Relaxed structures from a DFT study of the 180° domain wall on (11-20) in wurtzite Zn0.917Ca0.083O

They can include metastable forms and reference structures, such as a clean host or a free molecule. Learned potentials proposed many of the starting structures, and made any amorphous part.

The alloy with the wall at one place (Ca10O120Zn110), relaxed in r2SCAN+rVV10:
240
Lattice="10.4383 0 0 0 11.3206 0 -0.0344 2.8563 24.6603" pbc="T T T"
O 0.279 10.542 0.689
O 2.799 3.147 0.835
Zn 10.064 3.18 0.81
O 0.191 5.017 0.783
Zn 10.08 8.733 0.758
O 2.877 8.769 0.828
Zn 2.278 10.622 0.82
O 8.031 3.046 0.887
Zn 4.816 3.121 0.884
Zn 7.439 4.895 0.929
Zn 2.217 4.999 0.863
Zn 4.866 8.793 0.879
O 5.363 10.658 0.89
Zn 7.389 10.675 0.947
O 5.407 4.953 0.952
O 8.084 8.887 1.082
O 0.3 7.715 2.264
Ca 10.059 0.377 2.427
Zn 10.034 5.902 2.414
Zn 2.242 7.801 2.412
O 2.742 0.305 2.471
Zn 2.239 2.239 2.477
O 5.359 2.152 2.489
Zn 7.334 2.197 2.508
O 0.292 2.454 2.478
O 2.814 5.918 2.492
Zn 4.784 5.941 2.494
O 8.045 5.955 2.474
O 5.396 7.807 2.462
Zn 7.375 7.821 2.545
Zn 4.748 11.607 2.493
O 7.845 0.32 2.557
O 2.807 3.143 4.142
Zn 4.779 3.147 4.084
O 8.05 3.15 4.082
Zn 10.031 3.212 4.133
Zn 2.168 5.018 4.129
O 5.449 4.979 4.057
Zn 7.42 5.019 4.108
O 0.192 5.096 4.132
O 2.722 8.734 4.128
Zn 4.737 8.732 4.072
Ca 10.083 8.687 4.132
O 5.289 10.634 4.137
O 7.872 8.795 4.162
Zn 2.255 10.682 4.167
Zn 7.288 10.656 4.157
O 0.314 10.753 4.264
O 5.402 7.722 5.602
O 0.204 2.229 5.743
O 5.439 2.202 5.66
Zn 7.414 2.181 5.673
Zn 4.784 5.876 5.665
O 8.05 5.954 5.724
O 8.045 11.634 5.705
Zn 4.785 11.694 5.729
Zn 2.179 2.192 5.754
O 2.8 5.918 5.778
Zn 10.019 5.895 5.83
Zn 2.18 7.796 5.825
Zn 7.365 7.797 5.752
O 2.812 11.635 5.808
Zn 10.026 11.668 5.794
O 0.228 7.717 5.998
O 5.497 4.897 7.182
Zn 4.798 3.082 7.286
O 8.047 3.087 7.291
Zn 7.453 4.96 7.32
O 2.814 3.128 7.389
Zn 10.011 3.074 7.407
Zn 2.124 4.989 7.397
O 2.641 8.815 7.436
O 7.952 8.834 7.351
Ca 4.846 8.919 7.358
O 0.121 10.691 7.435
Zn 2.1 10.706 7.411
Zn 7.481 10.773 7.379
O 5.53 10.989 7.378
O 0.149 4.951 7.453
Zn 9.973 8.795 7.463
Zn 7.375 2.22 8.915
O 0.253 2.15 9.011
Zn 2.225 2.179 9.018
O 5.392 2.288 8.995
Zn 9.967 5.945 9.044
O 2.634 5.953 9.034
O 7.955 5.954 8.969
Zn 2.074 7.839 9.047
Zn 7.452 7.86 9.003
O 2.828 11.618 9.024
Zn 4.817 11.722 9.033
Ca 4.851 5.835 9.053
O 0.099 7.832 9.086
O 5.507 7.896 9.148
Zn 9.997 11.628 9.079
O 8.021 11.664 9.058
O 8.161 3.268 10.354
Zn 10.101 3.162 10.582
O 8.056 8.761 10.617
Zn 7.376 10.598 10.607
O 0.235 10.655 10.646
Zn 2.205 10.659 10.633
O 5.394 10.668 10.599
O 2.728 3.124 10.695
Zn 4.723 3.074 10.683
Zn 2.132 5.025 10.688
Zn 7.449 5.043 10.662
O 0.166 5.051 10.694
O 2.78 8.767 10.667
Zn 4.764 8.805 10.672
Zn 10.018 8.793 10.719
O 5.495 4.865 10.913
O 5.396 2.014 12.131
Ca 7.596 2.16 12.142
Zn 7.39 7.839 12.216
O 8.127 11.389 12.224
Zn 4.72 11.548 12.232
O 0.036 2.195 12.312
Zn 2.081 2.174 12.339
O 2.78 5.948 12.314
Zn 4.77 6.008 12.333
O 8.043 5.963 12.311
Zn 10.023 5.975 12.336
O 0.221 7.837 12.322
Zn 2.193 7.839 12.32
O 5.408 7.868 12.273
Zn 10.077 11.54 12.295
O 2.73 11.615 12.293
O 8.025 8.827 13.749
Zn 2.188 4.975 13.928
Zn 7.43 5.071 13.944
O 5.403 5.211 13.949
O 2.829 8.783 13.927
Zn 4.846 8.811 13.881
Zn 10.02 8.789 13.912
O 0.191 10.639 13.927
Zn 2.212 10.63 13.917
O 5.398 10.676 13.858
Zn 7.437 10.655 13.857
O 2.682 3.095 13.96
Ca 4.975 3.093 13.976
Zn 9.967 3.172 13.98
O 0.146 5.008 13.954
O 7.863 3.172 14.074
O 2.264 5.979 15.64
O 10.085 7.85 15.641
O 5.013 7.867 15.61
Zn 5.397 11.541 15.615
Zn 0.182 11.635 15.626
O 2.198 11.621 15.622
O 7.455 11.574 15.63
Zn 2.784 2.144 15.7
Zn 7.993 2.143 15.749
O 10.018 2.163 15.666
O 7.42 5.782 15.747
Zn 0.214 6.005 15.674
Zn 5.398 5.958 15.717
Zn 2.889 7.823 15.651
Ca 7.799 7.9 15.705
O 4.793 2.036 15.907
O 4.702 10.559 17.115
Zn 0.212 3.143 17.245
Zn 0.249 8.78 17.241
O 2.221 8.756 17.241
Zn 2.756 10.656 17.226
O 2.176 3.153 17.258
Zn 5.44 3.178 17.345
Zn 2.801 5.018 17.273
O 4.779 5.013 17.278
Zn 8.077 4.955 17.341
O 10.056 5.021 17.275
Zn 5.366 8.773 17.319
Zn 8.119 10.719 17.293
O 10.097 10.668 17.253
O 7.42 3.093 17.36
O 7.324 8.956 17.584
O 4.716 7.717 18.791
Ca 5.414 11.728 18.839
O 10.104 2.218 18.901
Zn 2.772 2.265 18.919
O 2.189 5.922 18.916
Zn 5.445 5.914 18.895
Zn 0.22 5.951 18.913
O 7.437 6 18.921
Zn 2.764 7.806 18.889
O 10.097 7.846 18.89
Zn 0.252 11.65 18.874
O 2.256 11.658 18.874
O 7.636 11.68 18.906
Zn 8.131 2.231 18.99
O 4.715 2.469 19.003
Zn 8.123 7.869 18.995
Zn 0.226 3.173 20.53
O 7.426 3.207 20.544
O 10.028 5.039 20.54
Zn 8.053 5.063 20.545
Zn 0.237 8.781 20.538
O 2.242 8.767 20.545
Zn 2.736 10.693 20.547
Zn 8.182 10.703 20.51
O 10.17 10.691 20.517
O 2.191 3.173 20.566
Zn 5.447 3.248 20.612
Zn 2.852 5.037 20.551
O 4.831 5.118 20.595
Ca 5.447 8.704 20.617
O 4.679 10.738 20.64
O 7.673 8.807 20.658
O 7.349 11.764 21.93
Zn 5.386 11.717 22.125
O 10.03 13.521 22.123
Zn 0.225 5.923 22.191
O 2.192 5.936 22.183
O 7.444 5.925 22.201
Zn 2.749 7.819 22.222
O 10.137 7.82 22.182
Zn 0.238 11.656 22.175
O 2.225 11.66 22.207
Zn 2.828 13.539 22.162
O 4.804 13.579 22.199
Zn 8.047 13.565 22.152
Zn 5.465 5.928 22.28
Zn 8.166 7.769 22.254
O 4.694 7.705 22.406
Zn 0.24 3.133 23.713
O 9.991 10.669 23.696
Zn 5.402 3.135 23.827
O 7.444 3.091 23.826
O 2.271 3.164 23.78
Zn 2.822 5.016 23.787
Zn 8.012 4.955 23.812
O 10.048 4.978 23.799
O 7.382 8.553 23.824
Zn 0.225 8.876 23.757
O 2.262 8.861 23.814
Zn 2.901 10.685 23.757
O 5.049 10.676 23.813
Ca 7.714 10.701 23.821
O 4.854 4.978 23.86
Zn 5.354 8.712 23.888
